Relaxed point defects in AgAlO2 (P63/mmc)

Each is one defect in a periodic cell, named by the atoms that it adds and removes. Nearby atoms may have rearranged, and its site needn't be the most stable one. Unless it was free, the lattice is the bulk crystal's, which may come from another functional.

One interstitial Al atom (Ag24Al25O48, charge +2, atomic moments summing to 0.7 μB), relaxed in r2SCAN:
97
Lattice="8.6398 4.9882 0 0 9.9763 0 0 0 12.2605" pbc="T T T"
Al 1.46 2.525 0.022
Al 0 4.988 0.021
Al 2.882 4.987 0.022
Al 5.723 4.987 0.024
Al 1.46 7.449 0.021
Al 4.322 7.48 0.021
Al 7.182 7.514 0.024
Al 2.918 9.976 0.021
Al 5.761 9.975 0.022
Al 7.182 12.436 0.023
Al 4.319 12.469 0.021
O 0.001 1.709 1.015
O 4.315 4.149 0.98
O 1.439 4.164 0.977
O 2.888 6.648 0.977
O 5.785 6.636 0.966
O 0.001 6.679 0.964
O 1.481 9.12 1.013
O 4.326 9.139 0.976
O 7.203 9.152 0.979
O 2.856 11.624 0.964
O 5.752 11.636 0.978
O 7.16 14.109 1.016
Al 0.002 9.975 1.409
Ag 2.873 1.658 3.084
Ag 4.287 4.144 3.091
Ag 1.447 4.192 3.09
Ag 2.907 6.626 3.09
Ag 5.767 6.646 3.086
Ag 0 6.659 3.084
Ag 4.354 9.133 3.09
Ag 7.194 9.179 3.091
Ag 5.733 11.615 3.09
Ag 0 1.79 3.207
Ag 7.089 4.093 3.207
Ag 1.553 9.08 3.205
O 2.885 1.668 5.187
O 1.438 4.158 5.194
O 4.317 4.157 5.195
O 7.188 4.152 5.247
O 2.878 6.651 5.194
O 5.751 6.655 5.188
O 8.637 6.662 5.247
O 1.446 9.14 5.246
O 4.318 9.145 5.195
O 7.198 9.146 5.195
O 5.757 11.639 5.194
O 8.637 11.631 5.187
Al 4.318 7.483 6.15
Al 1.444 2.506 6.151
Al 4.318 2.495 6.15
Al 2.878 4.989 6.151
Al 5.744 4.989 6.153
Al 8.638 4.989 6.152
Al 1.444 7.471 6.151
Al 7.191 7.494 6.152
Al 2.891 9.977 6.15
Al 5.758 9.977 6.151
Al 8.638 9.977 6.15
Al 7.191 12.459 6.152
O 1.447 0.837 7.061
O 2.879 3.326 7.108
O 5.75 3.321 7.116
O 1.437 5.819 7.108
O 4.317 5.821 7.108
O 7.189 5.825 7.062
O 2.886 8.31 7.115
O 5.757 8.315 7.108
O 8.638 8.323 7.116
O 4.319 10.809 7.108
O 7.198 10.807 7.108
O 8.638 13.292 7.06
Ag 1.551 0.895 9.1
Ag 7.087 5.884 9.102
Ag -0.001 8.185 9.1
Ag -0.001 3.317 9.217
Ag 2.906 3.349 9.212
Ag 5.766 3.329 9.217
Ag 1.446 5.785 9.211
Ag 4.285 5.831 9.212
Ag 2.873 8.317 9.215
Ag 5.733 8.337 9.212
Ag 4.352 10.82 9.211
Ag 7.193 10.772 9.212
Al 0 -0.001 10.905
O 0.001 3.296 11.34
O 2.888 3.328 11.325
O 1.44 5.811 11.325
O 4.316 5.822 11.326
O 7.159 5.843 11.288
O 0.001 8.264 11.285
O 2.857 8.327 11.338
O 5.755 8.315 11.326
O 1.483 10.831 11.284
O 4.327 10.811 11.324
O 7.202 10.8 11.325
O 5.786 13.315 11.34

O in place of one Al atom (Ag24Al23O49, charge +1), loosely relaxed in r2SCAN:
96
Lattice="8.6398 4.9882 0 0 9.9763 0 0 0 12.2605" pbc="T T T"
Al 1.381 2.43 0.028
Al 4.33 7.466 0
Al 7.131 12.403 0.034
Al 1.521 7.437 0.142
Al 2.854 9.938 0.057
O 4.346 4.124 0.929
O 5.757 6.626 0.943
O 7.188 9.177 0.938
O 7.141 14.079 0.91
O 1.445 4.165 0.957
O 2.934 6.57 0.995
O 8.6 6.812 1.018
O 4.355 9.125 0.972
O 2.865 11.622 0.976
O 5.731 11.625 0.967
O 8.622 11.662 0.96
O 1.689 8.975 1.15
Ag 0.002 1.683 3.044
Ag 4.338 4.143 3.04
Ag 5.77 6.64 3.041
Ag 7.203 9.143 3.046
Ag 7.247 14.143 3.014
Ag 2.864 1.654 3.072
Ag 1.444 4.154 3.059
Ag 2.903 6.62 3.091
Ag 1.516 9.101 3.139
Ag 4.34 9.133 3.069
Ag 5.755 11.635 3.071
Ag 8.638 11.636 3.071
O 7.206 4.16 5.142
O 0.008 1.663 5.151
O 2.878 1.665 5.18
O 1.445 4.164 5.17
O 4.318 4.158 5.157
O 0.004 6.655 5.175
O 2.877 6.662 5.188
O 5.76 6.659 5.152
O 1.443 9.154 5.201
O 4.314 9.15 5.181
O 7.201 9.154 5.163
O 5.758 11.639 5.169
Al 0 0.006 6.118
Al 1.439 2.499 6.128
Al 4.321 2.5 6.127
Al 0.001 4.991 6.127
Al 2.882 4.995 6.131
Al 5.761 4.991 6.1
Al 1.442 7.484 6.15
Al 4.321 7.486 6.134
Al 7.203 7.49 6.107
Al 5.762 9.977 6.13
Al 7.201 12.476 6.115
Al 2.883 9.982 6.154
O 1.435 0.84 7.099
O 0.001 3.326 7.076
O 2.884 3.332 7.085
O 5.766 3.335 7.066
O 1.437 5.82 7.093
O 4.331 5.82 7.074
O 7.205 5.822 7.052
O 2.882 8.319 7.108
O 5.765 8.313 7.077
O 4.325 10.816 7.093
O 7.201 10.814 7.082
O 8.632 13.308 7.071
Ag 7.166 5.864 9.135
Ag 1.453 0.847 9.213
Ag 0 3.337 9.188
Ag 2.871 3.332 9.2
Ag 5.756 3.333 9.172
Ag 1.429 5.845 9.214
Ag 4.303 5.823 9.182
Ag 2.874 8.314 9.228
Ag 5.754 8.331 9.196
Ag 4.315 10.809 9.21
Ag 7.202 10.828 9.186
Ag 8.623 13.37 9.181
O 6.935 5.973 11.142
O 2.855 3.296 11.308
O 1.418 5.843 11.331
O 4.253 5.803 11.285
O 0.028 8.323 11.347
O 2.859 8.284 11.34
O 5.732 8.34 11.3
O 8.637 8.314 11.285
O 1.506 10.779 11.28
O 4.307 10.793 11.319
O 7.203 10.824 11.293
O 5.766 13.273 11.277
O 8.545 14.55 12.056
Al 5.743 5.003 12.172
Al 7.207 7.456 12.249
Al 2.872 4.953 12.259
Al 5.745 9.954 12.258
Al 8.638 9.958 12.257
Al 4.288 12.447 12.252

O in place of one Al atom (Ag24Al23O49, charge -1), loosely relaxed in r2SCAN:
96
Lattice="8.6398 4.9882 0 0 9.9763 0 0 0 12.2605" pbc="T T T"
Al 0.004 5.006 0.007
Al 2.889 4.978 0
Al 1.447 7.497 0.044
Al 5.754 9.966 0.001
Al 7.199 12.485 0.044
Al 1.395 2.526 0.107
Al 5.78 4.923 0.094
Al 7.252 7.513 0.109
Al 2.865 9.913 0.091
O 2.93 6.611 0.942
O 5.792 6.623 0.946
O 2.853 11.613 0.947
O 5.716 11.6 0.943
O 4.277 4.123 0.956
O 1.459 4.207 0.975
O 0.003 6.635 0.972
O 1.627 9.014 1.038
O 4.369 9.111 0.957
O 7.186 9.195 0.973
O 7.02 14.001 1.039
O 0.004 1.904 1.083
Ag 0 1.669 3.088
Ag 2.868 1.655 3.064
Ag 1.441 4.168 3.078
Ag 4.317 4.151 3.065
Ag 5.774 6.641 3.063
Ag 0 6.658 3.072
Ag 2.887 6.653 3.055
Ag 1.436 9.142 3.062
Ag 4.324 9.138 3.065
Ag 7.201 9.155 3.077
Ag 5.753 11.639 3.056
Ag 7.202 14.128 3.061
O 2.884 1.678 5.183
O 1.437 4.167 5.198
O 4.315 4.166 5.186
O 7.198 4.165 5.174
O 2.876 6.659 5.184
O 5.752 6.665 5.181
O 8.637 6.664 5.184
O 1.436 9.154 5.173
O 4.32 9.155 5.187
O 7.199 9.154 5.196
O 5.758 11.647 5.185
O 8.637 11.644 5.191
Al 1.439 2.506 6.132
Al 4.32 2.504 6.136
Al 2.878 4.999 6.14
Al 5.754 4.997 6.122
Al 8.638 4.997 6.111
Al 1.439 7.492 6.128
Al 4.316 7.491 6.135
Al 7.196 7.494 6.132
Al 2.879 9.986 6.12
Al 5.759 9.987 6.14
Al 8.637 9.986 6.146
Al 7.196 12.479 6.129
O 1.438 0.837 7.064
O 2.879 3.334 7.096
O 5.761 3.338 7.087
O 1.439 5.832 7.096
O 4.319 5.83 7.092
O 7.197 5.825 7.062
O 2.875 8.327 7.085
O 5.755 8.321 7.094
O 8.638 8.318 7.1
O 4.317 10.817 7.09
O 7.197 10.819 7.098
O 8.638 13.321 7.075
Ag 1.461 0.851 9.144
Ag 7.181 5.838 9.142
Ag -0.001 3.335 9.222
Ag 2.876 3.332 9.213
Ag 5.761 3.327 9.201
Ag 1.445 5.82 9.213
Ag 4.322 5.814 9.206
Ag 0.001 8.276 9.171
Ag 2.878 8.315 9.201
Ag 5.763 8.318 9.213
Ag 4.318 10.803 9.205
Ag 7.194 10.809 9.213
O 0.001 8.058 11.222
O 1.427 0.917 11.257
O 2.859 3.3 11.318
O 0.002 3.35 11.323
O 1.466 5.799 11.312
O 4.374 5.789 11.311
O 7.232 5.897 11.258
O 2.897 8.302 11.294
O 5.79 8.287 11.32
O 4.273 10.778 11.308
O 7.179 10.788 11.313
O 5.747 13.289 11.296
O -0.001 0.092 11.357
Al 4.343 7.458 12.256
Al 4.302 12.445 12.257

O in place of one Al atom (Ag24Al23O49, charge -3), loosely relaxed in r2SCAN:
96
Lattice="8.6398 4.9882 0 0 9.9763 0 0 0 12.2605" pbc="T T T"
Al 1.413 2.426 0.008
Al 0.008 4.993 0.018
Al 2.865 4.982 0.029
Al 1.418 7.52 0.022
Al 4.305 7.49 0.03
Al 2.834 9.976 0.022
Al 5.757 9.991 0.028
Al 4.319 12.459 0.019
Al 7.245 12.526 0.006
Al 5.742 4.954 0.122
Al 7.221 7.514 0.124
O -0.001 1.866 1.04
O 4.277 4.148 0.996
O 7.023 4.055 1.037
O 1.447 4.17 0.975
O 0.002 6.625 1.001
O 2.881 6.628 0.977
O 5.699 6.686 1.042
O 1.617 9.041 1.023
O 4.339 9.155 0.977
O 7.185 9.186 0.997
O 2.903 11.649 1.003
O 5.751 11.626 0.976
Ag 0.011 1.658 3.041
Ag 1.446 9.142 3.035
Ag 7.21 14.127 3.039
Ag 1.442 4.15 3.065
Ag 4.319 4.154 3.081
Ag 0.005 6.649 3.077
Ag 2.87 6.654 3.068
Ag 5.746 6.66 3.091
Ag 7.203 9.148 3.081
Ag 4.314 9.153 3.069
Ag 2.884 11.636 3.079
Ag 5.767 11.641 3.065
O 0.028 1.673 5.145
O 7.206 14.108 5.145
O 1.455 4.157 5.2
O 4.317 4.15 5.196
O 0.011 6.633 5.198
O 2.884 6.644 5.203
O 5.734 6.668 5.166
O 1.458 9.137 5.161
O 4.329 9.147 5.203
O 7.206 9.153 5.196
O 2.902 11.641 5.199
O 5.769 11.629 5.2
Al 1.452 2.489 6.138
Al 5.751 4.979 6.093
Al 1.446 7.479 6.14
Al 7.205 7.497 6.094
Al 0.017 9.969 6.067
Al 2.888 9.975 6.141
Al 7.212 12.465 6.137
Al 0.013 4.982 6.156
Al 2.888 4.986 6.161
Al 4.324 7.482 6.152
Al 5.767 9.973 6.16
Al 4.333 12.464 6.157
O 7.185 5.83 6.922
O 0.007 3.31 7.081
O 2.891 3.32 7.106
O 1.451 5.815 7.107
O 4.337 5.817 7.103
O 0.009 8.324 7.062
O 2.884 8.313 7.092
O 5.773 8.302 7.103
O 1.437 10.797 7.064
O 4.331 10.803 7.108
O 7.212 10.803 7.105
O 5.779 13.306 7.08
Ag 7.353 5.73 8.91
Ag 0.011 3.287 9.228
Ag 2.905 3.317 9.248
Ag 1.466 5.794 9.244
Ag 0.046 8.251 9.207
Ag 2.908 8.298 9.221
Ag 1.513 10.8 9.209
Ag 4.354 10.797 9.245
Ag 7.219 10.789 9.247
Ag 5.798 13.312 9.228
Ag 4.381 5.803 9.258
Ag 5.805 8.268 9.259
O 7.945 5.372 10.757
O 0.033 7.969 11.219
O 1.749 10.949 11.222
O 5.743 3.33 11.326
O 2.909 3.357 11.343
O 1.464 5.763 11.334
O 2.907 8.297 11.309
O 8.626 8.323 11.325
O 4.379 10.813 11.335
O 7.186 10.764 11.342
O 4.285 5.818 11.36
O 6.823 6.037 11.393
O 5.742 8.343 11.36

O in place of one Al atom (Ag24Al23O49, charge -2, atomic moments summing to 0.9 μB), loosely relaxed in r2SCAN:
96
Lattice="8.6398 4.9882 0 0 9.9763 0 0 0 12.2605" pbc="T T T"
Al 1.423 2.462 0.023
Al 0.015 5.002 0.01
Al 2.88 4.99 0.017
Al 1.433 7.529 0.024
Al 4.325 7.486 0.016
Al 2.845 9.97 0.023
Al 5.768 9.984 0.016
Al 4.322 12.462 0.01
Al 7.225 12.513 0.029
Al 5.751 4.944 0.117
Al 7.237 7.523 0.114
O 0.005 1.88 1.036
O 4.279 4.147 0.987
O 7.023 4.056 1.04
O 1.452 4.186 0.965
O 0.01 6.642 0.983
O 2.907 6.631 0.961
O 5.762 6.656 0.988
O 1.624 9.048 1.016
O 4.358 9.144 0.96
O 7.196 9.195 0.987
O 2.901 11.648 0.982
O 5.75 11.623 0.965
Ag 1.443 9.142 3.038
Ag 0.008 1.657 3.051
Ag 1.442 4.154 3.063
Ag 4.318 4.151 3.081
Ag 5.764 6.648 3.079
Ag 0.005 6.653 3.072
Ag 2.88 6.652 3.06
Ag 4.319 9.144 3.061
Ag 7.205 9.148 3.08
Ag 2.881 11.634 3.072
Ag 5.764 11.639 3.063
Ag 7.207 14.128 3.055
O 0.006 1.661 5.163
O 4.317 4.148 5.199
O 1.442 4.15 5.197
O 0 6.636 5.193
O 2.879 6.641 5.192
O 5.746 6.652 5.182
O 1.443 9.135 5.165
O 4.321 9.141 5.194
O 7.199 9.141 5.198
O 2.887 11.636 5.192
O 5.76 11.63 5.196
O 7.199 14.117 5.169
Al 1.441 2.484 6.135
Al 0.001 4.981 6.148
Al 5.755 4.98 6.121
Al 1.439 7.476 6.133
Al 4.317 7.476 6.143
Al 7.2 7.479 6.12
Al 0.006 9.968 6.099
Al 2.877 9.971 6.133
Al 4.321 12.462 6.149
Al 7.201 12.462 6.137
Al 2.88 4.982 6.15
Al 5.759 9.971 6.15
O 7.202 5.811 7.021
O 0 3.31 7.091
O 2.879 3.317 7.101
O 1.44 5.814 7.098
O 4.324 5.814 7.1
O 0 8.318 7.073
O 2.876 8.309 7.087
O 5.76 8.303 7.097
O 1.429 10.795 7.074
O 4.317 10.799 7.099
O 7.201 10.801 7.103
O 5.767 13.3 7.092
Ag 7.175 5.831 9.092
Ag 0.003 3.322 9.215
Ag 2.878 3.322 9.231
Ag 1.444 5.816 9.227
Ag 4.322 5.813 9.235
Ag 0.007 8.293 9.184
Ag 2.882 8.313 9.208
Ag 5.766 8.313 9.234
Ag 1.461 10.811 9.184
Ag 4.321 10.805 9.228
Ag 7.2 10.807 9.232
Ag 5.761 13.299 9.217
O 8.273 5.22 11.149
O 0.007 8.003 11.206
O 1.729 10.97 11.203
O 5.754 3.335 11.308
O 2.911 3.362 11.328
O 1.469 5.793 11.322
O 4.344 5.815 11.345
O 6.992 5.943 11.254
O 2.912 8.303 11.295
O 5.781 8.305 11.342
O 8.635 8.323 11.305
O 4.37 10.806 11.323
O 7.193 10.776 11.328

Ag in place of one O atom (Ag25Al24O47, charge +1), loosely relaxed in r2SCAN:
96
Lattice="8.6398 4.9882 0 0 9.9763 0 0 0 12.2605" pbc="T T T"
Al 5.763 5.048 0.013
Al 0.001 9.913 -0.001
Al 2.879 10.036 0.012
O 2.916 1.756 0.896
O 1.474 4.233 0.896
O 4.326 4.222 0.931
O 7.191 4.176 0.94
O 0.001 6.689 0.938
O 2.881 6.703 0.927
O 5.725 6.743 0.898
O 1.45 9.163 0.938
O 4.316 9.211 0.93
O 7.167 9.22 0.893
O 5.761 11.691 0.926
Ag 0.002 2.401 1.66
Ag 4.299 4.127 3.046
Ag 2.979 6.591 3.04
Ag 4.342 9.119 3.048
Ag 5.667 11.579 3.041
Ag 2.759 1.649 3.05
Ag 1.472 4.195 3.097
Ag 5.881 6.63 3.053
Ag 1.571 8.929 3.061
Ag 7.168 9.179 3.095
Ag 8.637 11.601 3.056
Ag 7.068 13.922 3.063
Ag 0.002 0.924 3.556
O 4.315 4.141 5.148
O 2.883 6.639 5.141
O 5.755 11.626 5.143
O 1.427 4.142 5.198
O 5.786 6.632 5.188
O 1.429 9.146 5.206
O 4.323 9.129 5.151
O 7.21 9.13 5.199
O 2.851 11.62 5.186
O 8.638 11.637 5.163
O 7.208 14.135 5.207
O 8.638 6.655 5.447
Al 2.876 4.982 6.107
Al 5.753 4.973 6.134
Al 1.444 7.476 6.118
Al 4.323 7.464 6.1
Al 2.885 9.961 6.133
Al 5.761 9.97 6.108
Al 8.639 9.977 6.138
Al 4.315 12.452 6.099
Al 7.194 12.464 6.119
Al 1.447 2.493 6.202
Al 7.191 7.481 6.203
Al -0.001 9.962 6.277
O 2.894 3.323 7.064
O 1.448 5.828 7.065
O 4.306 5.805 7.058
O -0.001 8.285 7.105
O 2.896 8.289 7.065
O 5.745 8.311 7.067
O 4.331 10.794 7.058
O 7.191 10.815 7.067
O 5.742 13.278 7.065
O 0 3.377 7.154
O 7.148 5.783 7.174
O 1.491 10.771 7.173
Ag 2.904 3.366 9.129
Ag 5.735 8.354 9.132
Ag 5.765 3.35 9.169
Ag 1.445 5.846 9.161
Ag 4.325 5.851 9.159
Ag 2.874 8.339 9.168
Ag 8.639 8.344 9.225
Ag 4.313 10.839 9.158
Ag 7.193 10.835 9.162
Ag 8.639 13.306 9.19
Ag 1.44 0.848 9.26
Ag 7.2 5.838 9.261
O 2.964 3.434 11.22
O 5.678 8.421 11.221
O 5.785 3.397 11.283
O 1.444 5.867 11.271
O 4.343 5.892 11.273
O 0.001 8.336 11.289
O 2.858 8.384 11.283
O 4.3 10.88 11.271
O 7.2 10.855 11.27
O 1.372 0.919 11.397
O 0.002 3.316 11.352
O 7.269 5.907 11.397
Al 1.619 2.619 12.067
Al 7.024 7.607 12.071
Al 4.367 2.565 12.232
Al 0.001 5.067 12.233
Al 2.916 5.08 12.219
Al 1.444 7.517 12.235
Al 4.276 7.554 12.233
Al 5.727 10.068 12.219
Al 7.198 12.506 12.236

Ag in place of one O atom (Ag25Al24O47, charge +3), loosely relaxed in r2SCAN:
96
Lattice="8.6398 4.9882 0 0 9.9763 0 0 0 12.2605" pbc="T T T"
Al 0.003 4.978 0.001
Al 5.784 4.982 0.018
Al 2.872 9.969 0.01
O 2.873 1.691 0.924
O 1.44 4.086 0.943
O 2.893 6.629 0.948
O 5.811 6.687 0.912
O 1.416 9.115 0.9
O 4.309 9.143 0.944
O 7.185 9.099 0.916
O 7.257 14.135 0.942
O 4.349 4.16 0.959
O 0.007 6.614 0.954
O 5.765 11.629 0.952
Ag 8.342 7.36 1.885
Ag 1.655 8.734 2.982
Ag 2.979 11.685 3.031
Ag 1.456 4.117 3.095
Ag 4.385 4.154 3.065
Ag 2.997 6.492 3.063
Ag 5.862 6.674 3.063
Ag 4.347 9.154 3.059
Ag 7.103 9.285 3.135
Ag 8.636 11.583 3.07
Ag 5.774 11.695 3.062
Ag 7.233 14.115 3.056
Ag 0.576 0.857 3.631
O 2.838 1.715 5.148
O 4.299 4.21 5.144
O 2.858 6.699 5.141
O 4.302 9.202 5.147
O 5.739 11.702 5.149
O 1.404 4.208 5.182
O 7.192 4.235 5.166
O 5.753 6.705 5.162
O 1.42 9.212 5.156
O 7.181 9.214 5.211
O 8.616 11.698 5.16
O 8.589 6.755 5.343
Al 4.299 2.55 6.109
Al 2.854 5.049 6.116
Al 5.729 5.048 6.124
Al 1.419 7.536 6.114
Al 4.293 7.535 6.101
Al 2.867 10.028 6.123
Al 5.735 10.045 6.125
Al 7.173 12.532 6.115
Al 1.413 2.572 6.189
Al 7.156 7.559 6.172
Al 8.614 10.047 6.15
Al 8.596 5.05 6.251
O 1.444 0.874 7.116
O 2.869 3.383 7.059
O 5.735 3.384 7.062
O 1.424 5.885 7.073
O 4.29 5.875 7.06
O 7.137 5.867 7.131
O 2.857 8.363 7.054
O 5.716 8.375 7.059
O 8.614 8.411 7.139
O 4.297 10.869 7.06
O 7.169 10.887 7.083
O 8.619 13.353 7.072
Ag 2.902 3.365 9.134
Ag 5.711 8.357 9.117
Ag 8.63 13.284 9.145
Ag 1.428 0.852 9.228
Ag 5.765 3.349 9.176
Ag 1.439 5.827 9.179
Ag 7.193 5.835 9.219
Ag 4.32 5.85 9.17
Ag 2.857 8.334 9.163
Ag 8.633 8.33 9.219
Ag 4.298 10.844 9.169
Ag 7.182 10.82 9.183
O 2.976 3.377 11.246
O 5.65 8.373 11.216
O 8.638 13.187 11.247
O 1.454 5.755 11.309
O 4.372 5.838 11.304
O 2.849 8.311 11.289
O 4.284 10.831 11.297
O 7.193 10.754 11.306
O 5.809 13.311 11.311
O 1.354 0.873 11.412
O 0.002 3.223 11.379
O 7.291 5.841 11.379
Al 7.015 7.554 11.97
Al 1.619 2.57 12.076
Al 0.011 9.774 12.108
Al 2.938 5.008 12.237
Al 1.452 7.419 12.231
Al 4.275 7.494 12.242
Al 5.709 10.003 12.233
Al 7.202 12.412 12.248
Al 4.373 12.484 12.242

Ag in place of one O atom (Ag25Al24O47, charge -1), loosely relaxed in r2SCAN:
96
Lattice="8.6398 4.9882 0 0 9.9763 0 0 0 12.2605" pbc="T T T"
O 5.754 6.636 0.845
O 4.356 4.144 0.918
O 1.501 4.16 0.897
O 0.03 6.628 0.919
O 2.909 6.625 0.91
O 1.49 9.083 0.912
O 4.347 9.13 0.914
O 7.21 9.161 0.855
O 2.961 11.629 0.913
O 5.797 11.629 0.912
O 7.229 14.081 0.894
Ag 0.316 1.497 1.744
Ag 1.268 4.042 3.049
Ag 4.217 4.148 3.039
Ag 7.193 4.338 3.045
Ag 2.687 6.613 3.031
Ag 5.359 6.634 2.992
Ag 4.259 9.176 3.046
Ag 7.033 9.442 3.007
Ag 8.579 11.719 3.039
Ag 5.706 11.789 3.031
Ag 2.821 1.673 3.065
Ag 1.389 9.192 3.064
Ag 7.758 7.085 3.712
O 2.876 6.641 5.143
O 5.769 11.65 5.142
O 1.424 4.136 5.196
O 4.315 4.156 5.152
O 7.212 4.184 5.197
O 5.778 6.651 5.248
O 4.335 9.138 5.168
O 7.21 9.134 5.242
O 1.446 9.15 5.179
O 2.882 11.634 5.178
O 8.639 11.647 5.152
O 0.051 1.64 5.48
Al 0.001 4.994 6.131
Al 2.872 4.985 6.098
Al 5.758 4.989 6.131
Al 1.451 7.479 6.098
Al 4.327 7.472 6.114
Al 2.901 9.967 6.121
Al 5.774 9.98 6.113
Al 4.331 12.466 6.098
Al 7.202 12.483 6.099
Al 1.469 2.49 6.199
Al 0.022 9.96 6.201
Al 7.211 7.481 6.32
O 2.896 8.291 7.046
O 4.35 10.81 7.047
O 2.904 3.327 7.062
O 1.443 5.831 7.053
O 4.293 5.806 7.066
O 0.013 8.297 7.063
O 5.744 8.327 7.116
O 1.529 10.76 7.14
O 7.2 10.842 7.066
O 5.754 13.297 7.053
O 0.016 3.387 7.174
O 7.159 5.78 7.175
Ag 0.022 3.325 9.246
Ag 2.908 3.319 9.151
Ag 1.457 5.809 9.158
Ag 4.33 5.807 9.158
Ag 7.214 5.804 9.246
Ag 0.023 8.297 9.152
Ag 2.897 8.301 9.155
Ag 5.761 8.317 9.187
Ag 1.493 10.78 9.214
Ag 4.341 10.802 9.156
Ag 7.216 10.81 9.16
Ag 5.779 13.294 9.158
O 0.043 3.253 11.339
O 2.962 3.325 11.254
O 1.47 5.788 11.27
O 4.346 5.794 11.254
O 7.289 5.819 11.337
O 0.044 8.246 11.256
O 2.907 8.292 11.274
O 5.767 8.314 11.256
O 1.459 10.799 11.318
O 4.353 10.799 11.274
O 7.236 10.798 11.258
O 5.804 13.293 11.269
Al 1.569 2.53 12.132
Al 0.036 9.852 12.137
Al 0.032 4.968 12.243
Al 2.929 4.983 12.226
Al 5.796 4.973 12.239
Al 1.482 7.433 12.225
Al 4.339 7.466 12.209
Al 7.166 7.503 12.216
Al 2.927 9.951 12.245
Al 5.783 9.971 12.212
Al 7.231 12.433 12.226
Al 4.385 12.461 12.225

Ag in place of one O atom (Ag25Al24O47, charge +2, atomic moments summing to 0.8 μB), loosely relaxed in r2SCAN:
96
Lattice="8.6398 4.9882 0 0 9.9763 0 0 0 12.2605" pbc="T T T"
Al 5.77 4.992 0.012
Al 2.873 9.98 0.012
O 2.896 1.697 0.924
O 1.453 4.138 0.928
O 4.339 4.17 0.948
O 0.002 6.631 0.945
O 2.887 6.641 0.939
O 5.773 6.694 0.898
O 1.433 9.112 0.912
O 7.176 9.135 0.908
O 4.313 9.152 0.937
O 5.765 11.641 0.944
O 7.227 14.13 0.94
Ag 8.371 7.32 1.798
Ag 1.659 8.755 3.008
Ag 2.971 11.665 3.045
Ag 1.452 4.113 3.092
Ag 4.372 4.145 3.059
Ag 2.999 6.499 3.052
Ag 0.002 6.6 3.063
Ag 5.872 6.661 3.06
Ag 4.362 9.141 3.053
Ag 7.131 9.256 3.12
Ag 5.769 11.673 3.056
Ag 7.208 14.094 3.065
Ag 0.484 0.918 3.593
O 4.302 4.196 5.148
O 2.865 6.689 5.139
O 4.306 9.19 5.147
O 5.743 11.688 5.149
O 2.84 1.703 5.169
O 1.41 4.194 5.189
O 7.196 4.22 5.185
O 5.762 6.691 5.171
O 1.418 9.206 5.172
O 7.19 9.197 5.203
O 8.622 11.69 5.16
O 8.602 6.734 5.384
Al 4.3 2.536 6.109
Al 2.86 5.037 6.111
Al 5.735 5.032 6.126
Al 1.425 7.531 6.112
Al 4.302 7.522 6.095
Al 2.868 10.017 6.128
Al 5.742 10.031 6.116
Al 8.621 10.036 6.144
Al 7.178 12.522 6.116
Al 1.418 2.556 6.201
Al 7.167 7.543 6.18
Al 8.607 5.041 6.257
O 1.457 0.859 7.145
O 2.873 3.376 7.068
O 5.734 3.365 7.065
O 1.431 5.88 7.067
O 4.293 5.864 7.057
O 7.135 5.85 7.147
O 2.869 8.348 7.055
O 5.725 8.365 7.056
O 8.617 8.413 7.148
O 4.307 10.853 7.061
O 7.175 10.874 7.075
O 8.623 13.339 7.083
Ag 2.897 3.365 9.144
Ag 5.716 8.357 9.116
Ag 1.431 0.852 9.249
Ag 5.76 3.349 9.174
Ag 1.439 5.837 9.17
Ag 4.317 5.849 9.163
Ag 7.192 5.833 9.229
Ag 2.862 8.336 9.162
Ag 8.635 8.339 9.222
Ag 4.302 10.842 9.168
Ag 7.184 10.828 9.175
Ag 8.63 13.294 9.162
O 2.957 3.376 11.248
O 5.657 8.38 11.213
O 5.793 3.344 11.299
O 1.445 5.787 11.292
O 4.353 5.839 11.288
O 2.854 8.325 11.283
O 4.288 10.835 11.289
O 7.193 10.781 11.293
O 8.635 13.227 11.26
O 1.358 0.879 11.412
O 7.279 5.846 11.374
O 8.638 8.237 11.367
Al 7.018 7.556 11.984
Al 1.602 2.571 12.117
Al 2.92 5.016 12.233
Al 1.447 7.445 12.229
Al 4.274 7.499 12.237
Al 0.008 9.814 12.171
Al 5.716 10.015 12.231
Al 7.198 12.438 12.244
Al 4.363 12.49 12.239
Al 0.001 4.998 12.251
